Relaxed point defects in NbGe (P213)

Each is one defect in a periodic cell, named by the atoms that it adds and removes. Nearby atoms may have rearranged, and its site needn't be the most stable one. Unless it was free, the lattice is the bulk crystal's, which may come from another functional.

Sb in place of one Nb atom (Ge32Nb31Sb), relaxed in r2SCAN:
64
Lattice="10.2719 0 0 0 10.2719 0 0 0 10.2719" pbc="T T T"
Sb 0.437 0.437 0.437
Ge 3.267 9.722 0.393
Ge 3.071 4.639 0.503
Ge 8.193 4.652 0.54
Ge 7.984 9.58 0.525
Nb 5.732 0.618 0.581
Nb 0.581 5.732 0.618
Nb 5.705 5.714 0.588
Nb 4.574 3.139 2.012
Nb 9.732 3.13 1.954
Nb 4.592 8.258 2.032
Nb 9.743 8.256 1.986
Ge 2.097 2.097 2.097
Ge 7.217 2.086 2.107
Ge 2.107 7.217 2.086
Ge 7.232 7.188 2.099
Ge 4.639 0.503 3.071
Nb 2.012 4.574 3.139
Ge 4.659 5.623 3.083
Ge 9.79 5.609 3.087
Nb 1.954 9.732 3.13
Nb 7.128 9.714 3.123
Nb 7.157 4.56 3.164
Ge 9.722 0.393 3.267
Nb 3.139 2.012 4.574
Nb 8.258 2.032 4.592
Ge 0.503 3.071 4.639
Nb 8.299 7.15 4.57
Nb 3.164 7.157 4.56
Ge 5.623 3.083 4.659
Ge 0.54 8.193 4.652
Ge 5.654 8.216 4.663
Ge 3.083 4.659 5.623
Ge 3.087 9.79 5.609
Ge 8.179 9.773 5.617
Nb 0.618 0.581 5.732
Nb 5.714 0.588 5.705
Ge 8.216 4.663 5.654
Nb 0.588 5.705 5.714
Nb 5.713 5.713 5.713
Nb 9.714 3.123 7.128
Nb 4.57 8.299 7.15
Nb 9.695 8.28 7.102
Ge 2.086 2.107 7.217
Ge 7.188 2.099 7.232
Nb 4.56 3.164 7.157
Ge 2.099 7.232 7.188
Ge 7.212 7.212 7.212
Ge 9.58 0.525 7.984
Ge 4.652 0.54 8.193
Ge 9.773 5.617 8.179
Ge 4.663 5.654 8.216
Nb 2.032 4.592 8.258
Nb 7.15 4.57 8.299
Nb 1.986 9.743 8.256
Nb 7.102 9.695 8.28
Ge 0.525 7.984 9.58
Nb 3.13 1.954 9.732
Nb 8.256 1.986 9.743
Ge 0.393 3.267 9.722
Nb 3.123 7.128 9.714
Nb 8.28 7.102 9.695
Ge 5.609 3.087 9.79
Ge 5.617 8.179 9.773

Sb in place of one Ge atom (Ge31Nb32Sb), relaxed in r2SCAN:
64
Lattice="10.2719 0 0 0 10.2719 0 0 0 10.2719" pbc="T T T"
Nb 0.51 0.51 0.51
Ge 8.198 4.641 0.485
Ge 3.093 4.66 0.497
Ge 3.057 9.757 0.47
Ge 8.162 9.755 0.5
Nb 5.689 0.573 0.574
Nb 0.574 5.689 0.573
Nb 5.709 5.709 0.569
Nb 4.625 3.181 2.004
Nb 9.664 3.154 2.002
Nb 4.566 8.284 1.996
Nb 9.708 8.272 1.982
Sb 2.069 2.069 2.069
Ge 7.208 2.06 2.073
Ge 2.073 7.208 2.06
Ge 7.209 7.205 2.072
Ge 4.66 0.497 3.093
Ge 9.757 0.47 3.057
Nb 7.146 4.565 3.135
Ge 9.773 5.645 3.066
Ge 4.655 5.658 3.073
Nb 7.135 9.694 3.139
Nb 2.004 4.625 3.181
Nb 2.002 9.664 3.154
Nb 3.181 2.004 4.625
Nb 8.284 1.996 4.566
Nb 3.135 7.146 4.565
Nb 8.265 7.137 4.569
Ge 0.485 8.198 4.641
Ge 5.633 8.202 4.642
Ge 0.497 3.093 4.66
Ge 5.658 3.073 4.655
Ge 8.202 4.642 5.633
Ge 3.066 9.773 5.645
Ge 8.203 9.775 5.63
Nb 0.573 0.574 5.689
Nb 5.709 0.569 5.709
Ge 3.073 4.655 5.658
Nb 0.569 5.709 5.709
Nb 5.712 5.712 5.712
Nb 4.565 3.135 7.146
Nb 9.694 3.139 7.135
Nb 4.569 8.265 7.137
Nb 9.699 8.27 7.131
Ge 2.06 2.073 7.208
Ge 7.205 2.072 7.209
Ge 2.072 7.209 7.205
Ge 7.209 7.209 7.209
Ge 4.641 0.485 8.198
Ge 9.755 0.5 8.162
Ge 4.642 5.633 8.202
Ge 9.775 5.63 8.203
Nb 1.996 4.566 8.284
Nb 7.137 4.569 8.265
Nb 1.982 9.708 8.272
Nb 7.131 9.699 8.27
Nb 3.154 2.002 9.664
Nb 8.272 1.982 9.708
Nb 3.139 7.135 9.694
Nb 8.27 7.131 9.699
Ge 0.47 3.057 9.757
Ge 5.645 3.066 9.773
Ge 0.5 8.162 9.755
Ge 5.63 8.203 9.775
